Relaxed structures: P-3m1 Rb2PtC2(10-10) on I-42d CuInS2(103)

4 cells of Rb2PtC2(10-10) on 2 of CuInS2(103), with [1-210] along [010]; the film is strained by +2.7% and −4.2% in the plane and +0.4% along its normal. The learned potential PET-MAD placed the film on the substrate, for up to three pairs of terminations. DFT then relaxed up to 6 Å on each side of the interface, with the rest of the substrate held and the rest of the film rigid, and the same atoms of each slab alone.

The interface (40 C, 32 Cu, 32 In, 20 Pt, 40 Rb and 64 S atoms), relaxed in r2SCAN+rVV10:
228
Lattice="5.4971 0 0 0 19.8802 0 0 0 60.48" pbc="T T F"
S 1.615 1.602 6.56
S 4.363 11.542 6.56
S 4.259 7.577 7.374
S 1.511 17.517 7.374
In 3.168 9.812 7.51
In 0.419 19.752 7.51
S 4.051 3.594 8.261
S 1.302 13.534 8.261
In 3.095 5.795 8.489
In 0.346 15.735 8.489
Cu 2.523 1.773 8.585
Cu 5.271 11.713 8.585
S 1.226 9.82 9.063
S 3.974 19.76 9.063
Cu 5.376 7.92 9.356
Cu 2.628 17.86 9.356
S 1.232 6.123 10.016
S 3.981 16.063 10.016
In 5.492 3.933 10.216
In 2.744 13.873 10.216
S 1.545 2.067 10.653
S 4.294 12.007 10.653
In 5.454 0.182 11.026
In 2.705 10.123 11.026
S 4.119 8.098 11.302
S 1.37 18.038 11.302
Cu 2.752 6.288 11.753
Cu 0.004 16.229 11.753
S 3.963 4.375 12.173
S 1.215 14.316 12.173
Cu 2.748 2.46 12.557
Cu 0 12.4 12.557
S 4.123 0.678 13.03
S 1.374 10.618 13.03
In 0 8.57 13.324
In 2.748 18.511 13.324
S 1.534 6.655 13.708
S 4.282 16.595 13.708
In 0 4.74 14.092
In 2.748 14.681 14.092
S 1.374 2.693 14.386
S 4.123 12.633 14.386
Cu 0 0.91 14.859
Cu 2.748 10.85 14.859
S 3.963 8.935 15.243
S 1.215 18.875 15.243
Cu 2.748 7.02 15.627
Cu 0 16.96 15.627
S 4.123 5.238 16.099
S 1.374 15.178 16.099
In 2.748 3.19 16.394
In 0 13.13 16.394
S 4.282 1.275 16.778
S 1.534 11.215 16.778
In 0 9.3 17.162
In 2.748 19.241 17.162
S 1.374 7.253 17.456
S 4.123 17.193 17.456
Cu 0 5.47 17.929
Cu 2.748 15.41 17.929
S 1.215 3.555 18.313
S 3.963 13.495 18.313
Cu 0 1.64 18.697
Cu 2.748 11.58 18.697
S 4.123 9.798 19.169
S 1.374 19.738 19.169
In 2.748 7.75 19.464
In 0 17.69 19.464
S 4.282 5.835 19.848
S 1.534 15.775 19.848
In 2.748 3.92 20.232
In 0 13.86 20.232
S 4.123 1.873 20.526
S 1.374 11.813 20.526
Cu 2.748 0.09 20.999
Cu 0 10.03 20.999
S 1.215 8.115 21.383
S 3.963 18.055 21.383
Cu 0 6.2 21.767
Cu 2.748 16.14 21.767
S 1.374 4.418 22.239
S 4.123 14.358 22.239
In 0 2.37 22.534
In 2.748 12.31 22.534
S 1.534 0.455 22.918
S 4.282 10.395 22.918
In 2.748 8.48 23.301
In 0 18.42 23.301
S 4.123 6.433 23.596
S 1.374 16.373 23.596
Cu 2.748 4.65 24.069
Cu 0 14.59 24.069
S 3.963 2.735 24.453
S 1.215 12.675 24.453
Cu 2.748 0.82 24.836
Cu 0 10.76 24.836
S 1.374 8.978 25.309
S 4.123 18.918 25.309
In 5.485 6.923 25.544
In 2.745 16.865 25.635
S 1.584 5.07 26.03
S 4.269 14.931 25.979
In 0.048 3.1 26.342
In 2.717 13.063 26.382
S 1.428 1.089 26.665
S 4.101 10.991 26.671
Cu 0.054 19.182 27.13
Cu 2.701 9.208 27.237
S 1.081 17.156 27.384
S 4.075 7.324 27.588
Cu 2.648 5.434 28.081
Cu 5.149 15.423 28.089
S 1.306 13.635 28.345
S 4.229 3.684 28.372
In 2.861 1.582 28.692
In 0.792 7.43 28.743
In 5.385 11.602 28.718
S 4.24 19.455 28.981
S 1.56 9.746 29.234
Cu 0.629 3.767 29.63
Cu 3.258 13.903 29.566
In 2.141 17.812 29.595
S 3.922 15.977 29.93
Cu 0.632 0.071 30.008
S 1.63 5.683 30.16
S 1.489 1.985 30.695
S 4.118 12.158 30.73
Cu 2.454 10.76 31.003
Rb 0.806 14.542 31.537
Rb 4.879 8.627 32.016
Rb 3.886 3.853 32.136
Rb 4.023 18.73 32.366
Pt 1.966 10.466 33.45
C 2.086 8.57 33.604
C 1.767 12.334 33.779
C 1.911 7.355 33.904
Pt 1.009 0.498 34.11
C 1.339 18.501 34.129
C 0.912 2.404 34.175
C 1.071 3.655 34.235
Pt 1.506 5.512 34.173
C 1.767 13.501 34.258
C 1.63 17.288 34.328
Pt 1.763 15.394 34.502
Rb 4.487 12.241 34.985
Rb 3.786 1.888 35.536
Rb 4.365 6.747 35.569
Rb 4.426 16.831 35.632
Rb 1.606 9.078 36.848
Rb 1.452 3.966 37.22
Rb 1.515 18.862 37.161
Rb 1.555 13.778 37.314
Pt 4.182 0.418 38.687
C 4.05 2.294 38.685
C 4.326 3.511 38.687
Pt 4.182 5.388 38.687
C 4.05 7.264 38.685
C 4.326 8.481 38.687
Pt 4.182 10.358 38.687
C 4.05 12.234 38.685
C 4.326 13.451 38.687
Pt 4.182 15.328 38.687
C 4.05 17.204 38.685
C 4.326 18.422 38.687
Rb 1.411 1.821 40.232
Rb 1.411 6.792 40.232
Rb 1.411 11.762 40.232
Rb 1.411 16.732 40.232
Rb 4.218 3.956 41.79
Rb 4.218 8.926 41.79
Rb 4.218 13.896 41.79
Rb 4.218 18.866 41.79
Pt 1.433 0.418 43.339
C 1.302 2.294 43.336
C 1.578 3.511 43.339
Pt 1.433 5.388 43.339
C 1.302 7.264 43.336
C 1.578 8.481 43.339
Pt 1.433 10.358 43.339
C 1.302 12.234 43.336
C 1.578 13.451 43.339
Pt 1.433 15.328 43.339
C 1.302 17.204 43.336
C 1.578 18.422 43.339
Rb 4.16 1.821 44.884
Rb 4.16 6.792 44.884
Rb 4.16 11.762 44.884
Rb 4.16 16.732 44.884
Rb 1.47 3.956 46.441
Rb 1.47 8.926 46.441
Rb 1.47 13.896 46.441
Rb 1.47 18.866 46.441
Pt 4.182 0.418 47.99
C 4.05 2.294 47.988
C 4.326 3.511 47.99
Pt 4.182 5.388 47.99
C 4.05 7.264 47.988
C 4.326 8.481 47.99
Pt 4.182 10.358 47.99
C 4.05 12.234 47.988
C 4.326 13.451 47.99
Pt 4.182 15.328 47.99
C 4.05 17.204 47.988
C 4.326 18.422 47.99
Rb 1.334 1.711 49.522
Rb 1.334 6.681 49.522
Rb 1.334 11.651 49.522
Rb 1.334 16.621 49.522
Rb 4.023 3.809 50.96
Rb 4.023 8.779 50.96
Rb 4.023 13.749 50.96
Rb 4.023 18.719 50.96
C 1.246 1.713 52.544
C 1.246 6.683 52.544
C 1.246 11.653 52.544
C 1.246 16.623 52.544
C 1.257 2.958 52.557
Pt 1.245 4.822 52.581
C 1.257 7.928 52.557
Pt 1.245 9.792 52.581
C 1.257 12.899 52.557
Pt 1.245 14.762 52.581
C 1.257 17.869 52.557
Pt 1.245 19.732 52.581
Rb 4 1.77 53.965
Rb 4 6.74 53.965
Rb 4 11.71 53.965
Rb 4 16.68 53.965

The strained slab of P-3m1 Rb2PtC2(10-10) alone (40 C, 20 Pt and 40 Rb atoms), relaxed in r2SCAN+rVV10:
100
Lattice="5.4971 0 0 0 19.8802 0 0 0 34.56" pbc="T T F"
Rb 4.945 4.206 6.621
Rb 3.644 9.178 6.623
Rb 4.929 14.149 6.62
Rb 3.658 19.117 6.623
Pt 1.519 1.625 7.969
C 2.105 3.474 7.978
C 2.145 4.736 7.994
Pt 1.581 6.594 7.966
C 0.989 8.441 7.978
C 0.944 9.702 7.995
Pt 1.501 11.562 7.967
C 2.087 13.41 7.976
C 2.132 14.672 7.992
Pt 1.58 16.534 7.964
C 1.001 18.384 7.979
C 0.961 19.646 7.996
Rb 4.294 1.836 9.668
Rb 4.3 6.804 9.668
Rb 4.279 11.775 9.667
Rb 4.3 16.747 9.668
Rb 1.556 4.066 11.034
Rb 1.519 9.036 11.038
Rb 1.552 14.006 11.035
Rb 1.521 18.977 11.04
Pt 4.197 0.398 12.678
C 4.065 2.273 12.675
C 4.341 3.491 12.677
Pt 4.197 5.367 12.678
C 4.065 7.243 12.675
C 4.341 8.461 12.677
Pt 4.197 10.338 12.678
C 4.065 12.213 12.675
C 4.341 13.431 12.677
Pt 4.197 15.308 12.678
C 4.065 17.183 12.675
C 4.341 18.401 12.677
Rb 1.426 1.801 14.223
Rb 1.426 6.771 14.223
Rb 1.426 11.741 14.223
Rb 1.426 16.711 14.223
Rb 4.233 3.936 15.78
Rb 4.233 8.906 15.78
Rb 4.233 13.876 15.78
Rb 4.233 18.846 15.78
Pt 1.448 0.398 17.329
C 1.317 2.273 17.327
C 1.593 3.491 17.329
Pt 1.448 5.367 17.329
C 1.317 7.243 17.327
C 1.593 8.461 17.329
Pt 1.448 10.338 17.329
C 1.317 12.213 17.327
C 1.593 13.431 17.329
Pt 1.448 15.308 17.329
C 1.317 17.183 17.327
C 1.593 18.401 17.329
Rb 4.175 1.801 18.874
Rb 4.175 6.771 18.874
Rb 4.175 11.741 18.874
Rb 4.175 16.711 18.874
Rb 1.485 3.936 20.431
Rb 1.485 8.906 20.431
Rb 1.485 13.876 20.431
Rb 1.485 18.846 20.431
Pt 4.197 0.398 21.98
C 4.065 2.273 21.978
C 4.341 3.491 21.98
Pt 4.197 5.367 21.98
C 4.065 7.243 21.978
C 4.341 8.461 21.98
Pt 4.197 10.338 21.98
C 4.065 12.213 21.978
C 4.341 13.431 21.98
Pt 4.197 15.308 21.98
C 4.065 17.183 21.978
C 4.341 18.401 21.98
Rb 1.349 1.691 23.512
Rb 1.349 6.661 23.512
Rb 1.349 11.631 23.512
Rb 1.349 16.601 23.512
Rb 4.038 3.788 24.95
Rb 4.038 8.758 24.95
Rb 4.038 13.729 24.95
Rb 4.038 18.698 24.95
C 1.26 1.693 26.534
C 1.272 2.938 26.547
C 1.26 6.663 26.534
C 1.272 7.908 26.547
C 1.26 11.633 26.534
C 1.272 12.878 26.547
C 1.26 16.603 26.534
C 1.272 17.848 26.547
Pt 1.26 4.802 26.572
Pt 1.26 9.772 26.572
Pt 1.26 14.742 26.572
Pt 1.26 19.712 26.572
Rb 4.015 1.75 27.956
Rb 4.015 6.72 27.956
Rb 4.015 11.69 27.956
Rb 4.015 16.66 27.956

The interface (40 C, 32 Cu, 32 In, 20 Pt, 40 Rb and 64 S atoms), relaxed in r2SCAN+rVV10:
228
Lattice="5.4971 0 0 0 19.8802 0 0 0 61.44" pbc="T T F"
S 1.48 9.697 6.743
S 4.228 19.637 6.743
Cu 2.813 1.105 7.528
S 1.555 6.146 7.517
Cu 0.065 11.045 7.528
S 4.303 16.087 7.517
Cu 0.409 8.055 7.864
Cu 3.158 17.995 7.864
In 0.388 4.387 8.545
In 3.136 14.327 8.545
S 1.416 2.138 8.745
S 4.165 12.078 8.745
In 5.398 0.118 8.841
In 2.65 10.058 8.841
S 4.122 8.059 9.246
S 1.374 17.999 9.246
Cu 2.554 6.288 9.553
Cu 5.303 16.228 9.553
S 3.955 4.421 10.085
S 1.206 14.361 10.085
Cu 2.846 2.458 10.549
Cu 0.097 12.398 10.549
S 4.157 0.634 10.969
S 1.408 10.574 10.969
In 5.477 8.569 11.252
In 2.728 18.509 11.252
S 1.538 6.65 11.619
S 4.286 16.59 11.619
In 0 4.74 12.035
In 2.748 14.681 12.035
S 1.374 2.693 12.329
S 4.123 12.633 12.329
Cu 0 0.91 12.802
Cu 2.748 10.85 12.802
S 3.963 8.935 13.186
S 1.215 18.875 13.186
Cu 2.748 7.02 13.57
Cu 0 16.96 13.57
S 4.123 5.238 14.042
S 1.374 15.178 14.042
In 2.748 3.19 14.337
In 0 13.13 14.337
S 4.282 1.275 14.721
S 1.534 11.215 14.721
In 0 9.3 15.104
In 2.748 19.241 15.104
S 1.374 7.253 15.399
S 4.123 17.193 15.399
Cu 0 5.47 15.872
Cu 2.748 15.41 15.872
S 1.215 3.555 16.256
S 3.963 13.495 16.256
Cu 0 1.64 16.64
Cu 2.748 11.58 16.64
S 4.123 9.798 17.112
S 1.374 19.738 17.112
In 2.748 7.75 17.407
In 0 17.69 17.407
S 4.282 5.835 17.791
S 1.534 15.775 17.791
In 2.748 3.92 18.174
In 0 13.86 18.174
S 4.123 1.873 18.469
S 1.374 11.813 18.469
Cu 2.748 0.09 18.942
Cu 0 10.03 18.942
S 1.215 8.115 19.326
S 3.963 18.055 19.326
Cu 0 6.2 19.709
Cu 2.748 16.14 19.709
S 1.374 4.418 20.182
S 4.123 14.358 20.182
In 0 2.37 20.477
In 2.748 12.31 20.477
S 1.534 0.455 20.861
S 4.282 10.395 20.861
In 2.748 8.48 21.244
In 0 18.42 21.244
S 4.123 6.433 21.539
S 1.374 16.373 21.539
Cu 2.748 4.65 22.012
Cu 0 14.59 22.012
S 3.963 2.735 22.396
S 1.215 12.675 22.396
Cu 2.748 0.82 22.779
Cu 0 10.76 22.779
S 1.374 8.978 23.252
S 4.123 18.918 23.252
In 0 6.93 23.547
In 2.748 16.87 23.547
S 1.534 5.015 23.931
S 4.282 14.955 23.931
In 0 3.1 24.314
In 2.748 13.04 24.314
S 1.374 1.053 24.609
S 4.123 10.993 24.609
Cu 2.748 9.21 25.082
Cu 0 19.15 25.082
S 1.229 17.247 25.447
S 3.978 7.304 25.488
Cu 2.76 5.378 25.881
Cu 0.007 15.344 25.89
S 4.111 3.553 26.337
S 1.437 13.566 26.353
In 2.754 1.453 26.569
In 5.481 11.586 26.576
S 1.611 9.7 27.025
S 4.272 19.47 27.036
In 0.057 7.853 27.355
In 2.684 17.471 27.489
S 1.201 5.603 27.583
S 4.187 15.551 27.724
Cu 5.46 3.747 28.224
Cu 2.786 13.822 28.262
S 1.287 1.884 28.545
S 4.112 11.844 28.627
In 3.135 5.899 28.978
Cu 2.681 10.004 29.084
Cu 5.277 19.85 29.059
S 4.079 8.099 29.328
S 1.245 18.07 29.329
In 3.316 1.809 29.901
In 0.729 12.056 29.974
S 1.581 14.281 30.145
S 4.262 4.145 30.168
In 5.069 16.14 30.215
S 1.704 10.227 31.123
S 4.683 0.444 31.226
Rb 2.426 18.214 32.275
Rb 4.493 8.699 32.623
Rb 3.296 13.239 32.767
Rb 5.053 3.145 33.174
C 2.268 3.807 34.72
C 2.149 5.065 34.667
C 0.736 13.723 34.676
Pt 1.808 6.937 34.788
Pt 0.609 11.829 34.756
C 1.042 14.941 34.82
Pt 2.14 1.909 34.868
C 1.262 8.753 34.912
C 0.843 9.945 34.908
C 1.844 0.037 35.042
Pt 1.326 16.8 35.103
C 1.632 18.681 35.178
Rb 4.539 0.073 36.237
Rb 4.619 5.556 36.236
Rb 3.644 10.346 36.297
Rb 3.984 15.359 36.269
Rb 1.563 3.235 37.83
Rb 1.314 13.283 37.784
Rb 1.388 8.23 37.955
Rb 1.487 18.183 38.12
Pt 4.282 1.82 39.456
C 4.138 3.697 39.456
C 4.414 4.914 39.454
Pt 4.282 6.79 39.456
C 4.138 8.667 39.456
C 4.414 9.885 39.454
Pt 4.282 11.76 39.456
C 4.138 13.637 39.456
C 4.414 14.855 39.454
Pt 4.282 16.73 39.456
C 4.138 18.607 39.456
C 4.414 19.825 39.454
Rb 1.556 0.417 41.001
Rb 1.556 5.387 41.001
Rb 1.556 10.357 41.001
Rb 1.556 15.327 41.001
Rb 4.246 3.252 42.559
Rb 4.246 8.222 42.559
Rb 4.246 13.192 42.559
Rb 4.246 18.162 42.559
Pt 1.534 1.82 44.108
C 1.39 3.697 44.107
C 1.666 4.914 44.105
Pt 1.534 6.79 44.108
C 1.39 8.667 44.107
C 1.666 9.885 44.105
Pt 1.534 11.76 44.108
C 1.39 13.637 44.107
C 1.666 14.855 44.105
Pt 1.534 16.73 44.108
C 1.39 18.607 44.107
C 1.666 19.825 44.105
Rb 4.305 0.417 45.653
Rb 4.305 5.387 45.653
Rb 4.305 10.357 45.653
Rb 4.305 15.327 45.653
Rb 1.497 3.252 47.21
Rb 1.497 8.222 47.21
Rb 1.497 13.192 47.21
Rb 1.497 18.162 47.21
Pt 4.282 1.82 48.759
C 4.138 3.697 48.759
C 4.414 4.914 48.757
Pt 4.282 6.79 48.759
C 4.138 8.667 48.759
C 4.414 9.885 48.757
Pt 4.282 11.76 48.759
C 4.138 13.637 48.759
C 4.414 14.855 48.757
Pt 4.282 16.73 48.759
C 4.138 18.607 48.759
C 4.414 19.825 48.757
Rb 1.633 0.527 50.291
Rb 1.633 5.497 50.291
Rb 1.633 10.467 50.291
Rb 1.633 15.437 50.291
Rb 4.442 3.4 51.729
Rb 4.442 8.37 51.729
Rb 4.442 13.34 51.729
Rb 4.442 18.31 51.729
C 1.722 0.525 53.312
C 1.71 4.25 53.326
C 1.722 5.495 53.312
C 1.71 9.22 53.326
C 1.722 10.465 53.312
C 1.71 14.19 53.326
C 1.722 15.435 53.312
C 1.71 19.16 53.326
Pt 1.723 2.386 53.35
Pt 1.723 7.356 53.35
Pt 1.723 12.326 53.35
Pt 1.723 17.296 53.35
Rb 4.464 0.468 54.734
Rb 4.464 5.438 54.734
Rb 4.464 10.408 54.734
Rb 4.464 15.378 54.734
